Relaxed surfaces of WSe2 (P63/mmc)

Miller indices refer to the conventional cell with roughly a = 3.2 Å, c = 12.6 Å. A slab's termination, or an adsorbate's site, needn't be the most stable one. Unless it was free, the lattice is the bulk crystal's, which may come from another functional.

A (0001) slab (4 Se and 2 W atoms), relaxed in r2SCAN+rVV10:
6
Lattice="3.236 0 0 -1.618 2.8024 0 0 0 24.3368" pbc="T T F"
Se 1.618 0.934 7.165
W 0 1.868 8.852
Se 1.618 0.934 10.542
Se 0 1.868 13.795
W 1.618 0.934 15.485
Se 0 1.868 17.172

A (0001) slab (8 Se and 4 W atoms), relaxed in r2SCAN+rVV10 with the first 6 atoms held:
12
Lattice="3.236 0 0 -1.618 2.8024 0 0 0 36.8588" pbc="T T F"
Se 0 1.868 13.631
W 1.618 0.934 15.299
Se 0 1.868 16.967
Se 1.618 0.934 19.892
W 0 1.868 21.56
Se 1.618 0.934 23.228
Se 1.618 0.934 7.011
W 0 1.868 8.698
Se 1.618 0.934 10.387
Se 0 1.868 26.471
W 1.618 0.934 28.16
Se 0 1.868 29.848
